Relaxed structures: P63/mmc MoSe2(0001) on R-3m Ba3Nb2O8(0001)

3 cells of MoSe2(0001) on 1 of Ba3Nb2O8(0001), with [01-10] along [1-210]; the film is strained by +4.8% and +4.8% in the plane and −2.5% along its normal. The learned potential PET-MAD placed the film on the substrate, for up to three pairs of terminations. DFT then relaxed up to 6 Å on each side of the interface, with the rest of the substrate held and the rest of the film rigid, and the same atoms of each slab alone.

The interface (9 Ba, 12 Mo, 6 Nb, 24 O and 24 Se atoms), relaxed in r2SCAN+rVV10:
75
Lattice="6.0061 0 0 -3.003 5.2014 0 0 0 60.48" pbc="T T F"
Ba 3 5.2 7.622
O 2.592 0.048 8.2
O 4.671 2.223 8.214
O 1.748 2.94 8.224
Nb 3.003 1.732 8.834
O -2.994 5.19 10.057
Ba -0.007 3.478 10.273
O 3.01 1.703 10.681
Nb 0 0 11.903
O 0 1.741 12.518
O -1.495 4.331 12.518
O 1.495 4.331 12.518
Ba 3.003 1.734 13.214
Ba 0 3.468 14.609
O 1.508 0.871 15.306
O 4.498 0.871 15.306
O 3.003 3.46 15.306
Nb 0 0 15.93
O 0 3.468 17.17
Ba 3.003 1.734 17.47
O 0 0 17.77
Nb 0 3.468 19.009
O 3.003 0.007 19.634
O 1.508 2.597 19.634
O 4.498 2.597 19.634
Ba 0 0 20.331
Ba 3.003 1.734 21.725
O 0 1.726 22.422
O -1.508 4.338 22.422
O 1.508 4.338 22.422
Nb -0.005 3.469 23.037
O 3.086 1.398 24.303
Ba 0.004 0.148 24.661
O -0.055 3.276 24.871
Nb 3.026 1.719 26.128
O 2.596 3.464 26.565
O 1.743 0.605 26.845
O 4.651 1.265 26.877
Ba 0.039 3.489 27.296
Se 3.854 0.043 30.334
Se 0.85 1.756 30.334
Se 3.841 3.5 30.324
Mo 5.852 0.03 31.939
Mo 2.849 1.769 31.939
Mo -0.157 3.5 31.938
Se 3.848 0.032 33.546
Se 0.845 1.767 33.546
Se 3.849 3.5 33.547
Se 5.841 0.032 36.746
Se 2.838 1.766 36.746
Se -0.165 3.499 36.746
Mo 3.838 0.032 38.357
Mo 0.835 1.765 38.357
Mo 3.838 3.499 38.357
Se 5.84 0.031 39.969
Se 2.837 1.765 39.969
Se -0.166 3.499 39.969
Se 3.839 0.035 43.137
Se 0.836 1.769 43.137
Se 3.839 3.503 43.137
Mo 5.842 0.035 44.748
Mo 2.839 1.768 44.748
Mo -0.164 3.502 44.748
Se 3.84 0.033 46.359
Se 0.837 1.767 46.359
Se 3.84 3.501 46.359
Se 5.85 0.039 49.57
Se 2.846 1.772 49.57
Se -0.156 3.506 49.57
Mo 3.845 0.036 51.168
Mo 0.842 1.77 51.168
Mo 3.845 3.504 51.168
Se 5.848 0.037 52.772
Se 2.845 1.771 52.772
Se -0.158 3.505 52.772

The strained slab of P63/mmc MoSe2(0001) alone (12 Mo and 24 Se atoms), relaxed in r2SCAN+rVV10:
36
Lattice="6.0061 0 0 -3.003 5.2014 0 0 0 35.84" pbc="T T F"
Se 3.796 0.04 6.699
Se 0.793 1.774 6.699
Se 3.796 3.507 6.699
Mo 5.798 0.04 8.306
Mo 2.795 1.773 8.306
Mo -0.208 3.507 8.306
Se 3.796 0.04 9.914
Se 0.793 1.773 9.914
Se 3.796 3.507 9.914
Se 5.802 0.032 13.114
Se 2.799 1.766 13.114
Se -0.204 3.499 13.114
Mo 3.799 0.032 14.726
Mo 0.796 1.765 14.726
Mo 3.799 3.499 14.726
Se 5.801 0.031 16.337
Se 2.798 1.765 16.337
Se -0.205 3.499 16.337
Se 3.8 0.035 19.506
Se 0.797 1.769 19.506
Se 3.8 3.503 19.506
Mo 5.803 0.035 21.116
Mo 2.8 1.768 21.116
Mo -0.203 3.502 21.116
Se 3.801 0.033 22.728
Se 0.798 1.767 22.728
Se 3.801 3.501 22.728
Se 5.811 0.039 25.938
Se 2.807 1.772 25.938
Se -0.196 3.506 25.938
Mo 3.806 0.036 27.537
Mo 0.803 1.77 27.537
Mo 3.806 3.504 27.537
Se 5.809 0.037 29.14
Se 2.806 1.771 29.14
Se -0.197 3.505 29.14
